Relaxed structures: P-3m1 TiSe2(0001) on Cc Cu2GeS3(010)

10 cells of TiSe2(0001) on 3 of Cu2GeS3(010), with [1-100] along [100]; the film is strained by +4.3% and +2.6% in the plane and −1.7% along its normal. The learned potential PET-MAD placed the film on the substrate, for up to three pairs of terminations. DFT then relaxed up to 6 Å on each side of the interface, with the rest of the substrate held and the rest of the film rigid, and the same atoms of each slab alone.

The interface (48 Cu, 24 Ge, 72 S, 40 Se and 20 Ti atoms), relaxed in r2SCAN+rVV10:
204
Lattice="6.4006 0 0 -0.1133 18.2022 0 0 0 46.08" pbc="T T F"
S 4.347 5.29 6.722
S 0.042 11.358 6.722
S 2.138 17.425 6.722
S 0.081 2.336 6.815
S 2.177 8.403 6.815
S 4.272 14.47 6.815
Ge 4.618 3.259 7.403
Ge 0.313 9.326 7.403
Ge 2.409 15.393 7.403
Cu 0.427 0.239 7.51
Cu 2.522 6.306 7.51
Cu 4.618 12.374 7.51
Cu 5.266 6.007 8.713
Cu 0.961 12.075 8.713
Cu 3.057 18.142 8.713
S 3.253 2.242 8.771
Cu 1.083 2.986 8.793
S 5.349 8.309 8.771
Cu 3.179 9.053 8.793
S 1.044 14.377 8.771
Cu 5.274 15.12 8.793
S 1.06 5.287 8.864
S 3.156 11.355 8.864
S 5.252 17.422 8.864
Ge 2.177 5.94 10.642
Ge 4.273 12.007 10.642
Ge -0.032 18.075 10.642
S 0.01 2.219 10.689
Cu 4.253 3.042 10.673
S 4.297 5.325 10.672
S 2.106 8.287 10.689
Cu -0.052 9.11 10.673
S -0.008 11.393 10.672
S 4.202 14.354 10.689
Cu 2.044 15.177 10.673
S 2.088 17.46 10.672
S 1.048 5.258 12.54
S 3.143 11.325 12.54
S 5.239 17.393 12.54
Cu 3.201 -0.001 12.569
S 3.251 2.277 12.561
Ge 1.139 2.917 12.595
Cu 5.296 6.067 12.569
S 5.347 8.344 12.561
Ge 3.235 8.985 12.595
Cu 0.992 12.134 12.569
S 1.042 14.412 12.561
Ge 5.331 15.052 12.595
S 0.023 2.263 14.381
Cu 4.281 3.032 14.434
S 4.271 5.297 14.442
Cu 2.129 6.066 14.389
S 2.119 8.33 14.381
Cu -0.024 9.099 14.434
S -0.033 11.364 14.442
Cu 4.224 12.133 14.389
S 4.215 14.398 14.381
Cu 2.072 15.167 14.434
S 2.062 17.431 14.442
Cu -0.08 18.2 14.389
Ge 5.387 5.951 16.228
Ge 1.083 12.018 16.228
Ge 3.178 18.086 16.228
S 3.2 2.224 16.283
Cu 1.048 3.033 16.254
S 1.099 5.311 16.262
S 5.296 8.292 16.283
Cu 3.144 9.101 16.254
S 3.194 11.378 16.262
S 0.991 14.359 16.283
Cu 5.24 15.168 16.254
S 5.29 17.445 16.262
S 0.051 2.277 18.146
S 4.248 5.258 18.125
S 2.146 8.344 18.146
S -0.057 11.325 18.125
S 4.242 14.412 18.146
S 2.039 17.393 18.125
Cu 0 -0.001 18.154
Ge 4.34 2.917 18.18
Cu 2.096 6.067 18.154
Ge 0.035 8.985 18.18
Cu 4.192 12.134 18.154
Ge 2.13 15.052 18.18
S 3.224 2.263 19.966
Cu 1.081 3.032 20.019
S 1.071 5.297 20.027
Cu 5.329 6.066 19.974
S 5.319 8.33 19.966
Cu 3.177 9.099 20.019
S 3.167 11.364 20.027
Cu 1.024 12.133 19.974
S 1.014 14.398 19.966
Cu 5.272 15.167 20.019
S 5.263 17.431 20.027
Cu 3.12 18.2 19.974
Cu 4.249 3.033 21.839
S 4.299 5.311 21.847
Ge 2.187 5.951 21.813
Cu -0.056 9.101 21.839
S -0.006 11.378 21.847
Ge 4.283 12.018 21.813
Cu 2.039 15.168 21.839
S 2.09 17.445 21.847
Ge -0.022 18.086 21.813
S 0 2.224 21.868
S 2.096 8.292 21.868
S 4.191 14.359 21.868
Cu 3.201 0.022 23.733
S 3.253 2.3 23.74
S 1.055 5.266 23.729
S 5.353 8.327 23.722
S 3.161 11.319 23.708
Cu 1.005 12.142 23.732
S 1.047 14.419 23.723
S 5.244 17.394 23.707
Ge 1.136 2.927 23.758
Cu 5.275 6.046 23.794
Ge 3.242 8.964 23.764
Ge 5.333 15.049 23.75
S 6.381 2.285 25.526
S 2.114 8.31 25.544
S 4.209 14.402 25.534
Cu 0.055 0.013 25.578
Cu 2.175 6.027 25.617
Cu -0.039 9.047 25.637
S -0.01 11.319 25.597
Cu 4.263 12.125 25.59
S 2.068 17.405 25.605
Cu 4.223 3.065 25.689
S 4.322 5.321 25.745
Cu 2.043 15.126 25.669
Cu 1.386 3.289 26.939
Cu 3.549 9.302 26.942
Cu 5.63 15.417 26.938
Ge 3.54 0.227 26.986
Ge 1.369 12.33 26.967
S 1.166 5.407 27.536
Ge 5.502 6.183 27.477
S 3.272 11.43 27.512
S 5.343 17.543 27.511
S 3.247 2.282 27.593
S 5.453 8.381 27.585
S 1.078 14.389 27.59
Se 4.951 5.875 30.282
Se 1.717 7.787 30.39
Se 5.015 2.152 30.509
Se 1.775 3.983 30.459
Se 4.899 9.655 30.511
Se 1.796 0.358 30.566
Se 1.667 11.435 30.583
Se 4.886 13.223 30.618
Se 1.7 15.01 30.713
Se 4.887 16.76 30.68
Ti 0.762 5.865 31.837
Ti 3.821 7.789 31.84
Ti 3.905 3.979 31.86
Ti 0.724 2.205 32.008
Ti 0.607 9.527 31.971
Ti 3.933 0.388 32.064
Ti 3.808 11.388 32.066
Ti 0.599 13.164 32.126
Ti 0.627 16.791 32.141
Ti 3.821 14.979 32.177
Se 6.016 4.131 33.336
Se 2.837 5.895 33.28
Se 5.961 7.649 33.307
Se 2.755 9.478 33.423
Se 6.058 0.477 33.541
Se 2.857 2.292 33.451
Se 5.945 11.309 33.525
Se 2.741 13.136 33.59
Se 5.943 14.988 33.616
Se 2.745 16.851 33.6
Se 1.761 0.416 36.515
Se 4.95 2.236 36.515
Se 1.738 4.056 36.515
Se 4.927 5.877 36.515
Se 1.715 7.697 36.515
Se 4.904 9.517 36.515
Se 1.693 11.337 36.515
Se 4.882 13.158 36.515
Se 1.67 14.978 36.515
Se 4.859 16.798 36.515
Ti 3.89 0.426 37.991
Ti 0.679 2.247 37.991
Ti 3.868 4.067 37.991
Ti 0.656 5.887 37.991
Ti 3.845 7.707 37.991
Ti 0.633 9.528 37.991
Ti 3.822 11.348 37.991
Ti 0.611 13.168 37.991
Ti 3.8 14.988 37.991
Ti 0.588 16.808 37.991
Se 6.017 0.412 39.461
Se 2.805 2.232 39.461
Se 5.994 4.052 39.461
Se 2.782 5.872 39.461
Se 5.971 7.693 39.461
Se 2.76 9.513 39.461
Se 5.949 11.333 39.461
Se 2.737 13.153 39.461
Se 5.926 14.974 39.461
Se 2.714 16.794 39.461

The strained slab of P-3m1 TiSe2(0001) alone (40 Se and 20 Ti atoms), relaxed in r2SCAN+rVV10:
60
Lattice="6.4006 0 0 -0.1133 18.2022 0 0 0 22.4" pbc="T T F"
Se 1.788 0.437 6.684
Se 4.977 2.241 6.685
Se 1.765 4.077 6.684
Se 4.954 5.881 6.684
Se 1.742 7.718 6.683
Se 4.931 9.521 6.684
Se 1.719 11.358 6.683
Se 4.908 13.162 6.684
Se 1.697 14.999 6.683
Se 4.886 16.803 6.684
Ti 3.908 0.476 8.16
Ti 0.698 2.199 8.158
Ti 3.887 4.116 8.159
Ti 0.676 5.839 8.158
Ti 3.863 7.757 8.159
Ti 0.652 9.479 8.157
Ti 3.84 11.397 8.159
Ti 0.63 13.12 8.156
Ti 3.818 15.037 8.159
Ti 0.607 16.761 8.157
Se 6.039 0.433 9.629
Se 2.828 2.239 9.629
Se 6.017 4.074 9.63
Se 2.806 5.879 9.629
Se 5.994 7.714 9.629
Se 2.783 9.52 9.628
Se 5.971 11.355 9.629
Se 2.76 13.16 9.628
Se 5.948 14.995 9.629
Se 2.737 16.801 9.629
Se 1.765 0.419 12.669
Se 4.954 2.239 12.669
Se 1.742 4.059 12.669
Se 4.931 5.879 12.669
Se 1.719 7.7 12.669
Se 4.908 9.52 12.669
Se 1.697 11.34 12.669
Se 4.886 13.16 12.669
Se 1.674 14.98 12.669
Se 4.863 16.801 12.669
Ti 3.894 0.429 14.145
Ti 0.683 2.249 14.145
Ti 3.872 4.07 14.145
Ti 0.66 5.89 14.145
Ti 3.849 7.71 14.145
Ti 0.637 9.53 14.145
Ti 3.826 11.351 14.145
Ti 0.615 13.171 14.145
Ti 3.804 14.991 14.145
Ti 0.592 16.811 14.145
Se 6.021 0.414 15.616
Se 2.809 2.235 15.616
Se 5.998 4.055 15.616
Se 2.786 5.875 15.616
Se 5.975 7.695 15.616
Se 2.764 9.516 15.616
Se 5.952 11.336 15.616
Se 2.741 13.156 15.616
Se 5.93 14.976 15.616
Se 2.718 16.797 15.616
